Relaxed crystal structures

GdP (Fm-3m), relaxed in r2SCAN:
{"group": "Fm-3m", "cell": {"a": 5.744}, "sites": [["Gd", "4a", 0, 0, 0], ["P", "4b", 0.5, 0.5, 0.5]]}

GdCo2Cu3 (P6/mmm), relaxed in r2SCAN:
{"group": "P6/mmm", "cell": {"a": 4.897, "c": 4.109}, "sites": [["Gd", "1a", 0, 0, 0], ["Co", "2c", "1/3", "2/3", 0], ["Cu", "3g", 0.5, 0, 0.5]]}

Gd2Fe6Be11 (R-3m), relaxed in r2SCAN:
{"group": "R-3m", "cell": {"a": 8.081, "c": 11.395}, "sites": [["Gd", "6c", 0, 0, 0.351], ["Be", "6c", 0, 0, 0.094], ["Be", "9d", 0.5, 0, 0.5], ["Be", "18f", 0.2738, 0, 0], ["Fe", "18h", 0.506, 0.494, 0.1514]]}

Y2Fe6Be11 (R-3m), no spin, relaxed in r2SCAN:
{"group": "R-3m", "cell": {"a": 7.861, "c": 11.438}, "sites": [["Y", "6c", 0, 0, 0.3368], ["Be", "6c", 0, 0, 0.0963], ["Be", "9d", 0.5, 0, 0.5], ["Be", "18f", 0.2804, 0, 0], ["Fe", "18h", 0.4972, 0.5028, 0.1643]]}

Gd2Ru6Zn11 (R-3m), relaxed in r2SCAN:
{"group": "R-3m", "cell": {"a": 8.988, "c": 12.775}, "sites": [["Gd", "6c", 0, 0, 0.3519], ["Zn", "6c", 0, 0, 0.1091], ["Zn", "9d", 0.5, 0, 0.5], ["Zn", "18f", 0.313, 0, 0], ["Ru", "18h", 0.4974, 0.5026, 0.1631]]}

GdOsGa3 (Pm-3m), relaxed in r2SCAN:
{"group": "Pm-3m", "cell": {"a": 6.418}, "sites": [["Gd", "3c", 0, 0.5, 0.5], ["Os", "3d", 0.5, 0, 0], ["Ga", "8g", 0.2088, 0.2088, 0.2088], ["Ga", "1b", 0.5, 0.5, 0.5]]}

Gd2Ni5Cu8Al4 (C2/m), relaxed in r2SCAN:
{"group": "C2/m", "cell": {"a": 9.848, "b": 8.242, "c": 6.473, "beta": 99.58}, "sites": [["Gd", "4i", 0.3423, 0, 0.6559], ["Al", "4i", 0.0978, 0, 0.8901], ["Al", "4i", 0.6483, 0, 0.8608], ["Ni", "2c", 0, 0, 0.5], ["Ni", "4e", 0.25, 0.25, 0], ["Ni", "4g", 0, 0.2863, 0], ["Cu", "8j", 0.1473, 0.1481, 0.2944], ["Cu", "8j", 0.9051, 0.2509, 0.3459]]}

Gd2Ir6Cu6Zn5 (R-3m), relaxed in r2SCAN:
{"group": "R-3m", "cell": {"a": 8.854, "c": 12.553}, "sites": [["Gd", "6c", 0, 0, 0.3479], ["Zn", "6c", 0, 0, 0.1004], ["Zn", "9d", 0.5, 0, 0.5], ["Cu", "18f", 0.2994, 0, 0], ["Ir", "18h", 0.5015, 0.4985, 0.156]]}
